Relaxed structures from a DFT study of an adlayer of C6H6 on Si-terminated tetragonal WSi2(112)

They can include metastable forms and reference structures, such as a clean host or a free molecule. Learned potentials proposed many of the starting structures, and made any amorphous part.

A slab (C18H18Si60W24), relaxed in rev-vdW-DF2 with the first 48 atoms held:
120
Lattice="12.8777 0 0 -3.2607 9.6582 0 0 0 27.5" pbc="T T F"
Si 3.079 3.092 6
Si 9.518 3.092 6
Si -0.154 6.311 6
Si 6.285 6.311 6
Si 3.051 9.531 6
Si 9.49 9.531 6
Si 5.51 2.3 6.67
Si 11.949 2.3 6.67
Si 2.276 5.519 6.67
Si 8.715 5.519 6.67
Si -0.957 8.739 6.67
Si 5.482 8.739 6.67
W 1.479 1.485 7.322
W 7.918 1.485 7.322
W 4.685 4.705 7.322
W 11.124 4.705 7.322
W 1.451 7.924 7.322
W 7.89 7.924 7.322
Si 3.887 0.671 7.973
Si 10.326 0.671 7.973
Si 0.654 3.89 7.973
Si 7.093 3.89 7.973
Si 3.86 7.109 7.973
Si 10.299 7.109 7.973
Si 3.085 3.098 8.643
Si 9.524 3.098 8.643
Si -0.148 6.317 8.643
Si 6.29 6.317 8.643
Si 3.057 9.537 8.643
Si 9.496 9.537 8.643
W 5.493 2.283 9.294
W 11.932 2.283 9.294
W 2.26 5.503 9.294
W 8.699 5.503 9.294
W -0.973 8.722 9.294
W 5.465 8.722 9.294
Si 1.462 1.468 9.946
Si 7.901 1.468 9.946
Si 4.668 4.688 9.946
Si 11.107 4.688 9.946
Si 1.435 7.907 9.946
Si 7.874 7.907 9.946
Si 3.893 0.676 10.616
Si 10.332 0.676 10.616
Si 0.66 3.896 10.616
Si 7.099 3.896 10.616
Si 3.866 7.115 10.616
Si 10.304 7.115 10.616
W 3.093 3.095 11.305
W 9.516 3.086 11.252
W -0.156 6.322 11.261
W 6.282 6.311 11.283
W 3.063 9.526 11.255
W 9.485 9.536 11.279
Si 5.478 2.298 11.936
Si 11.953 2.283 11.887
Si 2.271 5.519 11.87
Si 8.704 5.516 11.889
Si -0.956 8.733 11.88
Si 5.478 8.732 11.862
Si 7.922 1.469 12.65
Si 4.679 4.688 12.736
Si 7.879 7.877 12.741
Si 1.452 1.46 12.814
Si 11.09 4.673 12.768
Si 1.403 7.914 12.78
W 3.918 0.671 13.196
W 10.342 0.704 13.191
W 0.674 3.922 13.168
W 7.128 3.904 13.167
W 3.884 7.136 13.187
W 10.305 7.122 13.159
Si 3.069 9.498 13.824
Si 9.431 3.021 13.858
Si 6.297 6.222 13.908
Si -0.234 6.34 13.888
Si 9.399 9.512 13.898
Si 2.982 2.975 14.001
Si 2.152 5.677 14.317
Si 5.71 8.605 14.333
Si -1.16 8.975 14.438
Si 5.842 2.115 14.496
Si 11.807 2.619 14.527
Si 8.952 5.426 14.513
C 4.089 0.445 15.551
H 1.565 9.317 15.773
C 3.53 2.854 15.927
C 4.639 1.809 16.002
C -0.516 9.639 16.156
H 3.839 3.853 16.266
C 2.262 2.397 16.541
C 11.387 2.961 16.47
C 9.29 5.02 16.462
C 1.912 1.089 16.654
C 9.957 2.639 16.704
C 8.99 3.59 16.709
C -1.193 4.402 16.71
C 10.722 5.346 16.707
H 9.685 1.591 16.841
H 1.566 3.166 16.889
H 7.944 3.302 16.851
H -0.151 4.691 16.869
H -1.892 6.395 16.863
H -0.427 8.832 16.908
H 5.079 1.804 17.022
H 12.063 2.292 17.027
H 8.61 5.698 17.004
H 0.968 0.829 17.145
H 6.455 9.039 17.312
C 5.575 8.407 17.449
H 7.441 0.405 17.451
H 6.723 6.578 17.52
C 4.302 8.981 17.544
C 5.728 7.023 17.579
C 4.614 6.213 17.789
C 3.188 8.169 17.761
H 2.194 8.616 17.844
H 4.737 5.133 17.895
C 3.342 6.786 17.876
H 2.469 6.152 18.047

A slab (C18H18Si60W24), relaxed in rev-vdW-DF2 with the first 48 atoms held:
120
Lattice="12.8777 0 0 -3.2607 9.6582 0 0 0 27.5" pbc="T T F"
Si 3.079 3.092 6
Si 9.518 3.092 6
Si -0.154 6.311 6
Si 6.285 6.311 6
Si 3.051 9.531 6
Si 9.49 9.531 6
Si 5.51 2.3 6.67
Si 11.949 2.3 6.67
Si 2.276 5.519 6.67
Si 8.715 5.519 6.67
Si -0.957 8.739 6.67
Si 5.482 8.739 6.67
W 1.479 1.485 7.322
W 7.918 1.485 7.322
W 4.685 4.705 7.322
W 11.124 4.705 7.322
W 1.451 7.924 7.322
W 7.89 7.924 7.322
Si 3.887 0.671 7.973
Si 10.326 0.671 7.973
Si 0.654 3.89 7.973
Si 7.093 3.89 7.973
Si 3.86 7.109 7.973
Si 10.299 7.109 7.973
Si 3.085 3.098 8.643
Si 9.524 3.098 8.643
Si -0.148 6.317 8.643
Si 6.29 6.317 8.643
Si 3.057 9.537 8.643
Si 9.496 9.537 8.643
W 5.493 2.283 9.294
W 11.932 2.283 9.294
W 2.26 5.503 9.294
W 8.699 5.503 9.294
W -0.973 8.722 9.294
W 5.465 8.722 9.294
Si 1.462 1.468 9.946
Si 7.901 1.468 9.946
Si 4.668 4.688 9.946
Si 11.107 4.688 9.946
Si 1.435 7.907 9.946
Si 7.874 7.907 9.946
Si 3.893 0.676 10.616
Si 10.332 0.676 10.616
Si 0.66 3.896 10.616
Si 7.099 3.896 10.616
Si 3.866 7.115 10.616
Si 10.304 7.115 10.616
W 3.078 3.088 11.273
W 9.515 3.09 11.272
W -0.157 6.309 11.273
W 6.283 6.307 11.273
W 3.048 9.528 11.273
W 9.489 9.527 11.273
Si 5.505 2.299 11.882
Si 11.942 2.301 11.868
Si 2.27 5.52 11.867
Si 8.71 5.518 11.882
Si -0.962 8.737 11.881
Si 5.476 8.74 11.868
Si 1.47 1.453 12.762
Si 7.901 1.454 12.759
Si 4.676 4.673 12.761
Si 11.108 4.672 12.759
Si 1.436 7.892 12.758
Si 7.881 7.892 12.762
W 3.919 0.703 13.181
W 10.356 0.704 13.177
W 0.684 3.923 13.177
W 7.124 3.923 13.181
W 3.89 7.143 13.177
W 10.33 7.142 13.181
Si 3.095 3.047 13.888
Si 9.523 3.044 13.892
Si -0.149 6.263 13.892
Si 6.3 6.266 13.889
Si 3.057 9.483 13.892
Si 9.506 9.486 13.888
Si -0.721 2.203 14.355
Si 5.729 2.199 14.389
Si 2.486 5.422 14.353
Si 8.937 5.417 14.388
Si -0.736 8.637 14.386
Si 5.694 8.639 14.354
H 1.908 1.831 16.284
H 5.073 5.023 16.3
H 8.335 8.258 16.308
H 9.925 0.287 17.056
C 1.26 1.595 17.133
H 0.225 3.49 17.067
H 3.4 6.7 17.068
C 7.666 8.033 17.144
C 4.426 4.8 17.154
H -1.12 9.308 17.449
H 5.301 2.856 17.492
H 8.508 6.074 17.478
C 0.311 2.524 17.569
C 3.482 5.739 17.582
C 6.724 8.979 17.561
C 1.395 0.372 17.792
C 4.559 3.586 17.829
C 7.769 6.809 17.807
C 5.884 8.695 18.641
C -0.506 2.224 18.662
C 2.671 5.458 18.684
C 0.579 0.074 18.886
C 3.749 3.307 18.932
C 6.929 6.527 18.887
H 11.63 2.95 19.003
H 1.935 6.192 19.02
H 5.148 9.433 18.968
C 12.506 1 19.32
C 5.987 7.47 19.303
C 2.805 4.243 19.359
H 6.997 5.565 19.397
H -2.588 8.771 19.393
H 3.842 2.352 19.452
H 5.323 7.242 20.139
H 11.86 0.76 20.166
H 2.165 4.019 20.214

A slab (C18H18Si60W24), relaxed in rev-vdW-DF2 with the first 48 atoms held:
120
Lattice="12.8777 0 0 -3.2607 9.6582 0 0 0 27.5" pbc="T T F"
Si 3.079 3.092 6
Si 9.518 3.092 6
Si -0.154 6.311 6
Si 6.285 6.311 6
Si 3.051 9.531 6
Si 9.49 9.531 6
Si 5.51 2.3 6.67
Si 11.949 2.3 6.67
Si 2.276 5.519 6.67
Si 8.715 5.519 6.67
Si -0.957 8.739 6.67
Si 5.482 8.739 6.67
W 1.479 1.485 7.322
W 7.918 1.485 7.322
W 4.685 4.705 7.322
W 11.124 4.705 7.322
W 1.451 7.924 7.322
W 7.89 7.924 7.322
Si 3.887 0.671 7.973
Si 10.326 0.671 7.973
Si 0.654 3.89 7.973
Si 7.093 3.89 7.973
Si 3.86 7.109 7.973
Si 10.299 7.109 7.973
Si 3.085 3.098 8.643
Si 9.524 3.098 8.643
Si -0.148 6.317 8.643
Si 6.29 6.317 8.643
Si 3.057 9.537 8.643
Si 9.496 9.537 8.643
W 5.493 2.283 9.294
W 11.932 2.283 9.294
W 2.26 5.503 9.294
W 8.699 5.503 9.294
W -0.973 8.722 9.294
W 5.465 8.722 9.294
Si 1.462 1.468 9.946
Si 7.901 1.468 9.946
Si 4.668 4.688 9.946
Si 11.107 4.688 9.946
Si 1.435 7.907 9.946
Si 7.874 7.907 9.946
Si 3.893 0.676 10.616
Si 10.332 0.676 10.616
Si 0.66 3.896 10.616
Si 7.099 3.896 10.616
Si 3.866 7.115 10.616
Si 10.304 7.115 10.616
W 3.077 3.087 11.273
W 9.515 3.089 11.275
W -0.159 6.31 11.273
W 6.283 6.307 11.271
W 3.048 9.528 11.272
W 9.489 9.526 11.276
Si 5.504 2.298 11.882
Si 11.94 2.301 11.862
Si 2.271 5.522 11.865
Si 8.709 5.519 11.877
Si -0.961 8.736 11.885
Si 5.477 8.739 11.871
Si 1.472 1.453 12.758
Si 7.901 1.453 12.757
Si 4.675 4.673 12.763
Si 11.109 4.672 12.756
Si 1.434 7.893 12.759
Si 7.879 7.891 12.762
W 3.918 0.703 13.182
W 10.355 0.702 13.181
W 0.685 3.925 13.172
W 7.124 3.922 13.18
W 3.889 7.142 13.176
W 10.33 7.142 13.182
Si 3.095 3.048 13.888
Si 9.522 3.039 13.895
Si -0.149 6.266 13.892
Si 6.3 6.267 13.887
Si 3.057 9.483 13.89
Si 9.504 9.48 13.894
Si -0.705 2.195 14.339
Si 2.479 5.425 14.348
Si 5.729 2.2 14.388
Si 8.943 5.409 14.375
Si -0.74 8.641 14.397
Si 5.685 8.642 14.361
H 5.054 5.157 16.308
H 1.789 2.09 16.375
H 8.298 8.013 16.351
H 0.072 3.802 16.937
C 1.025 1.872 17.127
C 4.391 4.877 17.132
H 3.283 6.731 17.073
C 7.716 7.659 17.207
H 6.444 9.403 17.258
C 0.057 2.833 17.441
H 5.344 2.966 17.439
H 8.857 5.838 17.417
H -1.475 9.552 17.536
C 3.394 5.759 17.561
C 6.67 8.436 17.713
C 1.028 0.642 17.787
C 4.559 3.649 17.773
C 8.032 6.44 17.809
C 11.972 2.559 18.416
C 2.564 5.407 18.628
H 11.218 3.31 18.663
C 0.066 0.37 18.76
C 3.728 3.299 18.84
C 5.936 7.987 18.813
C 7.299 5.993 18.911
H 1.783 6.095 18.962
C 11.977 1.328 19.074
H 5.114 8.591 19.203
H 3.85 2.333 19.334
C 2.73 4.178 19.267
H 9.673 9.061 19.266
H 7.538 5.034 19.375
C 6.25 6.766 19.411
H 11.221 1.106 19.83
H 2.072 3.895 20.09
H 5.665 6.407 20.26

A slab (C24H24Si60W24), relaxed in rev-vdW-DF2 with the first 48 atoms held:
132
Lattice="12.8777 0 0 -3.2607 9.6582 0 0 0 27.5" pbc="T T F"
Si 3.079 3.092 6
Si 9.518 3.092 6
Si -0.154 6.311 6
Si 6.285 6.311 6
Si 3.051 9.531 6
Si 9.49 9.531 6
Si 5.51 2.3 6.67
Si 11.949 2.3 6.67
Si 2.276 5.519 6.67
Si 8.715 5.519 6.67
Si -0.957 8.739 6.67
Si 5.482 8.739 6.67
W 1.479 1.485 7.322
W 7.918 1.485 7.322
W 4.685 4.705 7.322
W 11.124 4.705 7.322
W 1.451 7.924 7.322
W 7.89 7.924 7.322
Si 3.887 0.671 7.973
Si 10.326 0.671 7.973
Si 0.654 3.89 7.973
Si 7.093 3.89 7.973
Si 3.86 7.109 7.973
Si 10.299 7.109 7.973
Si 3.085 3.098 8.643
Si 9.524 3.098 8.643
Si -0.148 6.317 8.643
Si 6.29 6.317 8.643
Si 3.057 9.537 8.643
Si 9.496 9.537 8.643
W 5.493 2.283 9.294
W 11.932 2.283 9.294
W 2.26 5.503 9.294
W 8.699 5.503 9.294
W -0.973 8.722 9.294
W 5.465 8.722 9.294
Si 1.462 1.468 9.946
Si 7.901 1.468 9.946
Si 4.668 4.688 9.946
Si 11.107 4.688 9.946
Si 1.435 7.907 9.946
Si 7.874 7.907 9.946
Si 3.893 0.676 10.616
Si 10.332 0.676 10.616
Si 0.66 3.896 10.616
Si 7.099 3.896 10.616
Si 3.866 7.115 10.616
Si 10.304 7.115 10.616
W 3.076 3.087 11.273
W 9.515 3.087 11.273
W -0.158 6.31 11.271
W 6.28 6.31 11.271
W 3.051 9.527 11.28
W 9.489 9.527 11.28
Si 5.498 2.304 11.857
Si 11.936 2.304 11.857
Si 2.272 5.522 11.877
Si 8.711 5.522 11.876
Si -0.96 8.732 11.887
Si 5.479 8.732 11.888
Si 1.473 1.454 12.743
Si 7.912 1.454 12.743
Si 4.668 4.673 12.772
Si 11.107 4.673 12.771
Si 1.434 7.893 12.761
Si 7.872 7.893 12.761
W 3.916 0.705 13.18
W 10.354 0.705 13.181
W 0.684 3.924 13.174
W 7.123 3.924 13.174
W 3.89 7.138 13.179
W 10.329 7.138 13.178
Si 3.078 3.044 13.893
Si 9.517 3.043 13.893
Si -0.147 6.273 13.892
Si 6.292 6.272 13.891
Si 3.055 9.48 13.898
Si 9.493 9.479 13.898
Si -0.703 2.204 14.336
Si 5.736 2.205 14.335
Si 2.475 5.425 14.377
Si 8.913 5.425 14.375
Si -0.784 8.674 14.4
Si 5.656 8.673 14.404
H 1.629 7.872 16.09
H 8.044 7.873 16.115
H 3.869 7.24 16.937
H 10.314 7.215 16.855
H 3.96 4.333 16.993
H 10.393 4.288 16.997
H 10.783 1.818 17.074
H 4.329 1.86 17.074
C 1.891 8.073 17.133
C 5.17 2.547 17.194
C 11.618 2.512 17.193
C 4.961 3.933 17.168
C 11.398 3.896 17.169
C 8.351 8.052 17.15
C -0.408 4.771 17.338
C 6.039 4.8 17.338
H -0.568 5.852 17.311
H 5.888 5.882 17.31
C 0.031 2.008 17.414
C 6.456 2.032 17.418
H 0.191 0.928 17.452
H 6.607 0.951 17.457
C 0.881 4.269 17.546
C 7.324 4.287 17.549
C 1.099 2.89 17.589
C 7.531 2.906 17.594
C 3.153 7.714 17.614
C 9.63 7.68 17.571
H -0.018 8.967 17.594
H 1.71 4.965 17.69
H 8.159 4.977 17.696
H 6.465 8.942 17.711
H 2.104 2.5 17.764
H 8.532 2.507 17.771
C 7.464 8.65 18.049
C 0.966 8.685 17.981
C 10.025 7.907 18.892
C 3.491 7.97 18.945
H -1.854 7.614 19.222
H 4.476 7.688 19.324
C 1.304 8.943 19.311
C 7.86 8.881 19.368
C 9.139 8.51 19.789
C 2.566 8.587 19.792
H 0.585 9.43 19.973
H 7.172 9.356 20.07
H 9.448 8.692 20.82
H 2.83 8.79 20.831
